Relaxed structures: P63/m Nb3Te4(10-10) on Fm-3m CdF2(110)

1 cell of Nb3Te4(10-10) on 2 of CdF2(110), with [0001] along [1-10]; the film is strained by +4.2% and +0.1% in the plane and −2.5% along its normal. The learned potential PET-MAD placed the film on the substrate, for up to three pairs of terminations. DFT then relaxed up to 6 Å on each side of the interface, with the rest of the substrate held and the rest of the film rigid, and the same atoms of each slab alone.

The strained slab of P63/m Nb3Te4(10-10) alone (12 Nb and 16 Te atoms), relaxed in r2SCAN+rVV10:
28
Lattice="3.8031 0 0 0 10.7569 0 0 0 30.24" pbc="T T F"
Nb 1.326 2.531 6.877
Te 1.326 10.624 6.92
Te 3.228 4.119 8.11
Nb 3.228 1.296 8.507
Te 3.228 9.487 10.119
Te 1.326 6.244 10.649
Te 1.326 2.033 10.659
Nb 3.227 4.244 11.138
Nb 1.326 8.934 12.11
Nb 3.227 0.493 12.258
Nb 1.326 5.209 13.228
Te 3.226 3.204 13.714
Te 3.227 7.393 13.682
Te 1.326 10.713 14.248
Nb 1.327 8.067 15.768
Te 1.324 5.315 16.186
Te 3.227 9.487 17.261
Nb 3.227 6.736 17.68
Te 3.229 4.217 19.306
Te 1.327 0.994 19.563
Te 1.327 7.532 19.761
Nb 3.228 9.727 20.171
Nb 1.325 3.579 21.256
Nb 3.23 6.058 21.357
Nb 1.325 0.096 22.114
Te 3.227 8.897 22.854
Te 3.231 2.115 22.972
Te 1.327 5.439 23.287

The interface (20 Cd, 40 F, 12 Nb and 16 Te atoms), relaxed in r2SCAN+rVV10:
88
Lattice="3.8031 0 0 0 10.7569 0 0 0 50.4" pbc="T T F"
F 0.003 1.417 7.195
F 3.801 3.964 7.189
F 0.003 6.795 7.195
F 3.801 9.342 7.189
Cd 1.903 2.69 7.386
Cd 1.903 8.069 7.386
Cd 3.802 -0.001 9.036
Cd 3.802 5.378 9.036
F 1.902 1.318 9.168
F 1.9 4.059 9.171
F 1.902 6.697 9.168
F 1.9 9.437 9.171
F 3.802 1.342 11.017
F 3.801 4.034 11.016
F 3.802 6.721 11.017
F 3.801 9.412 11.016
Cd 1.901 2.689 11.052
Cd 1.901 8.067 11.052
Cd 0 0 12.917
F 1.902 1.345 12.917
F 1.902 4.034 12.917
Cd 0 5.379 12.917
F 1.902 6.723 12.917
F 1.902 9.412 12.917
F 0 1.345 14.819
Cd 1.902 2.689 14.819
F 0 4.034 14.819
F 0 6.723 14.819
Cd 1.902 8.068 14.819
F 0 9.412 14.819
Cd 0 0 16.721
F 1.902 1.345 16.721
F 1.902 4.034 16.721
Cd 0 5.379 16.721
F 1.902 6.723 16.721
F 1.902 9.412 16.721
F 0 1.345 18.622
Cd 1.902 2.689 18.622
F 0 4.034 18.622
F 0 6.723 18.622
Cd 1.902 8.068 18.622
F 0 9.412 18.622
Cd 0.02 0.009 20.493
F 1.933 1.336 20.469
F 1.876 4.06 20.476
Cd 3.781 5.378 20.537
F 1.912 9.375 20.503
F 1.878 6.721 20.683
F 0.071 1.388 22.302
Cd 1.92 2.702 22.389
F 3.75 4.098 22.351
F 0.011 9.433 22.369
Cd 1.888 8.13 22.502
F 3.747 6.796 22.875
F 2.064 1.264 24.117
Cd 0.109 0.027 24.223
F 1.771 4.114 24.161
F 1.936 9.385 24.321
Cd 3.658 5.168 24.467
F 1.233 6.471 25.665
Te 1.049 1.138 26.933
Te 3.054 4.439 27.253
Te 3.042 8.636 27.318
Nb 1.157 6.617 27.817
Nb 2.974 0.5 28.867
Nb 1.108 3.006 28.937
Nb 3.015 7.615 29.924
Te 1.117 5.609 30.398
Te 1.092 9.796 30.402
Te 3.012 2.375 30.89
Nb 3.001 10.556 32.44
Te 2.998 7.804 32.858
Te 1.098 1.218 33.933
Nb 1.097 9.225 34.352
Te 1.099 6.576 35.877
Te 3.001 3.325 36.414
Te 3 9.898 36.437
Nb 1.098 1.319 36.901
Nb 3 6.044 37.865
Nb 1.097 8.36 38.014
Nb 2.997 2.294 38.982
Te 1.098 4.492 39.436
Te 1.096 0.293 39.486
Te 2.997 7.812 39.996
Nb 3 5.203 41.542
Te 3 2.349 42.019
Te 1.094 6.681 43.118
Nb 1.1 4.022 43.168

The strained slab of P63/m Nb3Te4(10-10) alone (12 Nb and 16 Te atoms), relaxed in r2SCAN+rVV10:
28
Lattice="3.8031 0 0 0 10.7569 0 0 0 30.24" pbc="T T F"
Te 1.107 1.142 6.96
Te 3.008 4.464 7.287
Te 3.01 8.431 7.417
Nb 1.109 6.472 8.125
Nb 3.008 0.469 8.89
Nb 1.106 2.996 9.006
Nb 3.006 7.544 10.097
Te 1.106 9.773 10.481
Te 1.104 5.533 10.681
Te 3.007 2.314 10.929
Nb 3.008 10.576 12.56
Te 3.005 7.824 12.978
Te 1.105 1.239 14.053
Nb 1.104 9.245 14.472
Te 1.107 6.596 15.997
Te 3.009 3.346 16.534
Te 3.007 9.919 16.557
Nb 1.106 1.34 17.021
Nb 3.007 6.064 17.985
Nb 1.105 8.381 18.134
Nb 3.005 2.315 19.103
Te 1.103 0.314 19.606
Te 1.105 4.513 19.556
Te 3.005 7.833 20.116
Nb 3.007 5.223 21.662
Te 3.007 2.37 22.139
Te 1.101 6.702 23.238
Nb 1.107 4.043 23.289
